Relaxed surfaces of Hf3ZrO (R3)

Miller indices refer to the conventional cell with roughly a = 5.6 Å, c = 30.8 Å. A slab's termination, or an adsorbate's site, needn't be the most stable one. Unless it was free, the lattice is the bulk crystal's, which may come from another functional.

A (11-26) slab (45 Hf, 15 O and 15 Zr atoms), relaxed in r2SCAN with the first 30 atoms held:
75
Lattice="9.6719 0 0 3.224 11.664 0 0 0 26.2331" pbc="T T F"
Zr 8.032 7.489 10.933
Zr 11.32 7.482 10.946
Hf 3.216 1.659 10.971
Hf 6.446 1.666 10.957
Hf 9.681 1.66 10.968
Zr 4.828 7.459 10.989
O 3.224 5.846 11.127
O 1.612 0.077 11.161
Hf 1.621 4.28 11.32
Hf 4.822 4.276 11.328
Hf 8.065 4.268 11.342
Hf 3.228 10.182 11.336
Hf 6.419 10.161 11.373
Hf 9.697 10.158 11.379
O 6.448 8.186 12.403
Hf 1.61 0.33 13.408
Hf 4.845 0.324 13.42
Hf 8.052 0.322 13.422
Zr 6.485 6.145 13.397
Zr 9.664 6.122 13.44
Zr 3.196 6.152 13.384
O 8.06 4.51 13.578
O 9.672 10.404 13.612
Hf 3.229 2.932 13.793
Hf 6.457 2.944 13.771
Hf 9.658 2.939 13.78
Hf 4.861 8.821 13.831
Hf 8.064 8.845 13.787
Hf 11.255 8.824 13.825
O 11.284 6.849 14.854
O 6.457 10.825 7.741
O 8.076 7.141 8.533
Zr 6.577 8.86 8.464
O 6.499 1.409 8.557
Hf 1.637 3.017 8.618
Hf 4.87 3.005 8.634
Hf 8.098 2.978 8.622
Zr 3.253 8.806 8.619
Zr 9.699 8.751 8.617
Hf 8.066 11.511 8.838
Hf 3.217 5.582 8.925
Hf 4.907 11.457 8.925
Hf 6.519 5.607 8.997
Hf 9.647 5.601 8.97
Hf 11.205 11.485 8.968
O 11.273 9.539 9.96
Zr 1.653 4.804 15.84
Zr 8.02 4.797 15.84
Hf 3.232 10.656 15.847
Zr 4.834 4.775 15.923
Hf 6.446 10.653 15.872
Hf 9.657 10.651 15.853
O 3.219 3.183 16.054
O 4.836 9.07 16.052
Hf 1.63 1.599 16.264
Hf 4.826 1.612 16.274
Hf 8.062 1.612 16.258
Hf 3.223 7.499 16.264
Hf 6.421 7.486 16.272
Hf 9.696 7.47 16.278
O 6.462 5.498 17.316
Hf 8.071 9.307 18.226
Hf 11.215 9.328 18.196
Zr 3.216 3.503 18.321
Zr 6.544 3.469 18.289
Zr 9.648 3.509 18.261
Hf 4.844 9.354 18.271
Hf 3.212 0.242 18.614
Hf 6.436 0.277 18.584
Hf 9.672 0.296 18.572
Hf 4.816 6.148 18.641
Hf 8.066 6.19 18.603
Hf 11.292 6.162 18.572
O 8.041 1.81 18.663
O 9.663 7.721 18.669

A (2-1-16) slab (45 Hf, 15 O and 15 Zr atoms), relaxed in r2SCAN with the first 28 atoms held:
75
Lattice="9.6719 0 0 3.224 11.664 0 0 0 27.2222" pbc="T T F"
Hf 3.233 2.853 11.372
Hf 6.434 2.858 11.38
Hf 9.677 2.865 11.394
Hf 8.031 8.756 11.36
Hf 11.309 8.76 11.366
O 9.672 4.876 12.403
O 11.284 10.77 12.368
Hf 1.621 1.138 13.384
Hf 4.828 1.14 13.387
Hf 8.058 1.132 13.373
Zr 3.261 6.946 13.381
Zr 9.644 6.939 13.368
Zr 6.44 6.969 13.424
O 8.06 8.552 13.578
Hf 1.598 4.194 13.832
Hf 4.841 4.202 13.845
Hf 8.069 4.19 13.824
Hf 3.195 10.093 13.811
Hf 6.473 10.096 13.817
Hf 9.676 10.073 13.774
O 3.224 0.443 14.82
O 4.836 6.212 14.854
Hf 3.222 2.469 15.824
Hf 6.457 2.475 15.836
Hf 9.664 2.476 15.838
Zr 4.808 8.276 15.819
Zr 8.097 8.283 15.832
Zr 11.276 8.306 15.875
O 9.709 2.309 7.805
Zr 9.58 4.269 8.402
O 8.035 5.913 8.491
Zr 3.247 4.306 8.591
Zr 6.428 4.295 8.621
Hf 4.837 10.063 8.603
Hf 8.054 10.087 8.562
Hf 11.261 10.05 8.6
Hf 1.608 1.571 8.915
Hf 8.083 1.6 8.888
Hf 3.209 7.495 8.929
Hf 4.82 1.588 8.968
Hf 6.535 7.442 8.97
Hf 9.629 7.467 8.989
O 6.465 9.438 9.939
O 4.848 3.544 9.973
Hf 3.195 11.433 10.838
Zr 1.618 5.591 10.932
Zr 4.81 5.613 10.919
Zr 8.094 5.595 10.91
Hf 9.691 11.428 10.883
Hf 6.443 11.462 10.928
O 3.214 7.212 11.128
Hf 4.841 8.752 11.332
O 3.235 9.885 16.04
Hf 9.686 5.541 16.281
Hf 6.429 5.569 16.325
Hf 4.834 11.43 16.263
Hf 8.038 11.42 16.275
Hf 11.31 11.414 16.271
Hf 3.261 5.552 16.369
O 8.046 1.775 17.24
O 9.659 7.556 17.284
Hf 8.076 3.756 18.235
Zr 6.475 9.588 18.249
Zr 9.598 9.597 18.246
Hf 4.814 3.74 18.324
Hf 1.602 3.777 18.293
Zr 3.271 9.569 18.299
Hf 6.461 1.079 18.551
Hf 9.653 1.059 18.586
Hf 4.872 6.943 18.607
Hf 8.08 6.918 18.649
Hf 11.298 6.936 18.586
Hf 3.286 1.103 18.739
O 8.1 11.24 18.692
O 3.171 2.997 19.397

A (0001) slab (18 Hf, 6 O and 6 Zr atoms), relaxed in r2SCAN with the first 15 atoms held:
30
Lattice="5.5841 0 0 -2.792 4.836 0 0 0 34.1316" pbc="T T F"
Hf 1.865 0.009 12.64
Hf 4.644 1.61 12.64
Hf 1.868 3.216 12.64
Hf 0.919 1.621 15.109
Hf -1.848 3.229 15.109
Hf 0.929 4.822 15.109
O 0 3.224 16.391
Zr -0.942 1.649 17.74
Zr 1.835 3.196 17.74
Zr -0.893 4.828 17.74
O 2.792 1.612 19.056
Hf 3.741 0.025 20.297
Hf 0.943 1.583 20.297
Hf 3.692 3.228 20.297
O 0 0 21.583
Zr -0.913 1.615 7.548
Zr 1.85 3.237 7.548
Zr -0.936 4.819 7.548
O 0 3.224 8.842
Hf 3.689 0.01 10.032
Hf 0.956 1.636 10.032
Hf 3.731 3.19 10.032
O 2.792 1.612 11.329
Hf 1.853 0.01 22.899
Hf 4.649 1.6 22.899
Hf 1.874 3.227 22.899
Hf 3.698 0.038 25.332
Hf 0.976 1.614 25.332
Hf 3.702 3.184 25.332
O 2.792 1.612 26.302

A (2-1-16) slab (45 Hf, 15 O and 15 Zr atoms), relaxed in r2SCAN with the first 30 atoms held:
75
Lattice="9.6719 0 0 3.224 11.664 0 0 0 26.2821" pbc="T T F"
Zr 3.261 1.599 10.963
Zr 6.44 1.623 11.007
Zr 9.644 1.592 10.951
Hf 11.282 7.449 10.956
Hf 4.845 7.456 10.967
Hf 8.052 7.457 10.97
O 8.06 3.205 11.161
Hf 3.195 4.746 11.394
Hf 6.473 4.75 11.4
Hf 9.676 4.726 11.357
Hf 4.822 10.512 11.415
Hf 8.065 10.519 11.428
Hf 11.293 10.507 11.407
O 4.836 0.866 12.437
O 6.448 6.76 12.403
Zr 4.808 2.929 13.402
Zr 8.097 2.936 13.415
Hf 3.216 8.794 13.421
Hf 6.446 8.786 13.407
Hf 9.681 8.792 13.419
Zr 1.604 2.959 13.458
O 3.224 4.542 13.612
Hf 4.84 6.063 13.808
Hf 8.031 6.083 13.846
Hf 3.233 0.18 13.858
Hf 6.434 0.184 13.866
Hf 9.677 0.192 13.88
Hf 11.309 6.086 13.852
O 9.672 2.202 14.888
O 11.284 8.097 14.854
O 6.421 4.123 7.749
O 8.083 9.913 7.823
Zr 4.677 0.189 8.512
O 3.17 1.886 8.529
Hf 6.374 6.005 8.548
Hf 3.214 6.111 8.635
Zr 1.562 0.289 8.655
Zr 8.05 0.278 8.661
Hf 9.651 6.086 8.701
Hf 4.831 3.364 8.839
Hf 7.985 3.463 8.935
Hf 6.468 9.198 8.914
Hf 9.65 9.208 8.946
Hf 1.705 3.436 8.993
Hf 3.203 9.247 9.001
O 1.628 5.416 9.982
O 3.225 11.19 10.014
Zr 3.272 4.291 15.864
Zr 6.44 4.297 15.925
Zr 9.657 4.26 15.864
Hf 4.851 10.116 15.854
Hf 8.042 10.105 15.875
Hf 11.262 10.118 15.859
O 8.074 5.869 16.086
Hf 4.839 1.533 16.318
Hf 8.066 1.58 16.348
Hf 3.188 7.427 16.318
Hf 6.475 7.403 16.321
Hf 9.672 7.42 16.29
Hf 1.587 1.56 16.358
O 4.819 3.552 17.331
O 6.428 9.413 17.284
Hf 3.189 11.359 18.195
Hf 6.449 11.418 18.247
Hf 9.655 11.384 18.216
Zr 8.1 5.549 18.339
Zr 1.64 5.587 18.313
Zr 4.763 5.601 18.293
Hf 6.442 2.901 18.647
Hf 4.837 8.753 18.606
Hf 11.268 8.753 18.626
Hf 3.224 2.921 18.683
Hf 9.672 2.915 18.653
O 3.252 7.263 18.725
Hf 8.063 8.767 18.663

A (11-23) slab (36 Hf, 12 O and 12 Zr atoms), relaxed in r2SCAN with the first 23 atoms held:
60
Lattice="9.6719 0 0 -1.612 10.6142 0 0 0 25.2681" pbc="T T F"
Hf 3.233 0.207 10.743
Hf 0.005 0.2 10.767
Hf 6.434 0.204 10.752
O 8.06 4.256 10.895
Hf 0.009 8.19 11.006
Hf 3.216 8.19 11.009
Hf 6.446 8.194 10.993
O 1.612 6.695 11.559
Hf 0.004 5.218 12.089
Hf 3.195 5.206 12.131
Hf 6.473 5.205 12.137
Zr 4.808 2.505 12.319
Zr 8.097 2.501 12.333
Zr 1.604 2.488 12.381
O 0 0.951 12.887
Hf -0.014 10.084 13.446
Hf 6.457 10.086 13.437
Hf 3.229 10.08 13.461
O 3.224 3.522 13.588
Hf 1.61 7.459 13.687
Hf 4.845 7.456 13.7
Hf 8.052 7.455 13.702
O 6.448 5.96 14.253
O 0.016 2.068 7.717
Hf 1.625 0.888 8.147
Hf 4.808 0.855 8.141
Hf 8.078 0.869 8.168
Hf 1.633 8.945 8.372
Hf 4.849 8.934 8.403
O 3.197 5.066 8.46
Hf 8.098 8.918 8.463
O 6.494 7.39 8.724
Hf 4.817 5.966 9.319
Hf 1.656 5.954 9.444
Zr 3.299 3.248 9.547
Zr -0.076 3.274 9.484
Hf 7.986 5.965 9.51
Zr 6.438 3.2 9.75
O 4.827 1.66 10.199
Hf 1.635 4.449 14.834
Hf 4.833 4.49 14.826
Hf 8.028 4.481 14.825
Zr 3.271 1.743 14.99
Zr -0.045 1.759 15.004
Zr 6.447 1.747 15.072
O 4.84 0.227 15.596
Hf 1.608 9.378 16.093
Hf 4.869 9.4 16.081
Hf 8.066 9.393 16.106
O 8.068 2.777 16.281
Hf 0.009 6.685 16.314
Hf 3.163 6.676 16.31
Hf 6.49 6.724 16.374
O 1.593 5.242 17.114
Hf 3.203 3.687 17.371
Hf 6.42 3.695 17.425
Hf -0.017 3.76 17.39
Zr 1.6 1.158 17.599
Zr 8.115 1.035 17.681
Zr 4.832 1.071 17.663

A (10-11) slab (27 Hf, 9 O and 9 Zr atoms), relaxed in r2SCAN with the first 17 atoms held:
45
Lattice="5.5841 0 0 -2.792 10.3665 0 0 0 28.8948" pbc="T T F"
Zr -0.942 4.056 11.841
Hf 0.919 1.46 12.277
Hf 1.852 9.39 12.671
O 0 8.108 12.872
Hf 3.741 6.834 13.047
Zr 1.899 4.314 13.477
Hf 3.721 1.715 13.892
Hf -0.927 9.639 14.253
Hf 0.9 7.088 14.66
Zr -0.957 4.567 15.09
O 2.792 3.23 15.271
Hf 0.944 1.962 15.465
Hf 1.868 9.892 15.862
Hf -1.849 7.344 16.285
O 0 6.113 16.449
Zr 1.85 4.808 16.618
Hf 3.711 2.212 17.054
Hf 3.694 0.612 7.75
Hf -1.086 8.606 8.053
O 2.797 7.347 8.194
Hf 1.114 6.131 8.424
Zr 4.544 3.595 8.757
Hf 0.799 0.968 9.066
Hf 1.857 8.869 9.517
Hf 3.732 6.325 9.897
Zr 1.871 3.796 10.283
O 0.018 2.513 10.459
Hf 3.734 1.239 10.688
Hf -0.929 9.15 11.075
Hf 0.965 6.583 11.509
O 2.8 5.342 11.681
Hf -0.956 10.148 17.466
O 2.778 8.857 17.607
Hf 0.961 7.587 17.807
Zr -0.933 5.08 18.257
Hf 0.909 2.491 18.702
Hf 1.888 10.359 19.044
Hf -1.903 7.854 19.414
Zr 1.788 5.205 19.947
O -0.091 4.058 20.132
Hf 3.807 2.704 20.161
Hf 1.711 0.244 20.486
Hf 0.996 7.945 20.871
O 2.747 6.84 21.131
Zr -1.088 5.67 21.28

A (2-1-19) slab (45 Hf, 15 O and 15 Zr atoms), relaxed in r2SCAN with the first 30 atoms held:
75
Lattice="9.6719 0 0 -1.612 13.2297 0 0 0 25.386" pbc="T T F"
O 3.224 9.868 10.787
Hf 1.637 2.031 11.21
Hf 4.84 2 11.172
Hf 8.031 2.027 11.205
O 3.224 0.469 11.261
Zr -0.008 12.115 11.403
Zr 3.196 12.075 11.353
Zr 6.485 12.084 11.364
O 1.612 4.193 11.822
Hf 1.621 9.458 12.311
Hf 4.822 9.464 12.318
Hf 8.065 9.473 12.33
Hf 1.61 6.369 12.434
Hf 4.845 6.378 12.444
Hf 8.052 6.379 12.446
O 8.06 11.636 12.948
Hf 0.004 3.767 13.333
O 8.06 2.236 13.422
Hf 3.195 3.794 13.366
Hf 6.473 3.799 13.371
Zr -0.028 0.613 13.515
Zr 3.261 0.622 13.526
Zr 6.44 0.653 13.564
O 6.448 5.96 13.984
Hf -0.014 11.231 14.479
Hf 3.229 11.241 14.491
Hf 6.457 11.225 14.472
Hf 0.009 8.145 14.605
Hf 3.216 8.147 14.608
Hf 6.446 8.137 14.595
O 1.576 0.805 7.757
Hf 1.553 2.813 8.116
Hf 8.03 6.075 8.136
Hf 8.026 2.916 8.238
Hf 1.611 5.977 8.201
Hf 4.847 6.008 8.209
Hf 4.846 2.928 8.288
O 8.086 8.066 8.734
O 6.404 11.896 8.926
Hf -0.005 0.2 8.967
Hf 3.149 0.343 9.026
Hf 6.541 0.306 9.086
Zr 7.902 10.18 9.177
Zr 1.571 10.338 9.344
Zr 4.802 10.351 9.321
O 6.458 2.457 9.691
Hf 6.412 7.767 10.138
Hf 0.008 7.747 10.157
Hf 3.207 7.695 10.159
Hf -0.015 4.61 10.27
Hf 3.218 4.572 10.266
Hf 6.461 4.652 10.328
O 4.828 0.159 15.111
O 3.22 3.993 15.538
Hf 1.617 5.534 15.509
Hf 4.838 5.531 15.498
Hf 8.046 5.585 15.515
Zr 8.063 2.35 15.714
Zr 1.64 2.361 15.749
Zr 4.795 2.374 15.702
O 1.61 7.679 16.114
Hf 1.589 12.994 16.513
Hf 4.86 12.975 16.492
Hf 1.611 9.823 16.72
Hf 4.848 9.789 16.683
Hf 8.039 9.799 16.671
Hf 8.059 13.171 16.658
O 0.014 1.991 17.179
Hf 0.033 7.226 17.546
Hf 3.25 7.259 17.568
Hf 6.463 7.28 17.579
Zr 3.208 4.212 17.743
Zr 6.462 4.216 17.666
Zr -0.065 4.047 17.752
O 8.117 5.823 17.92
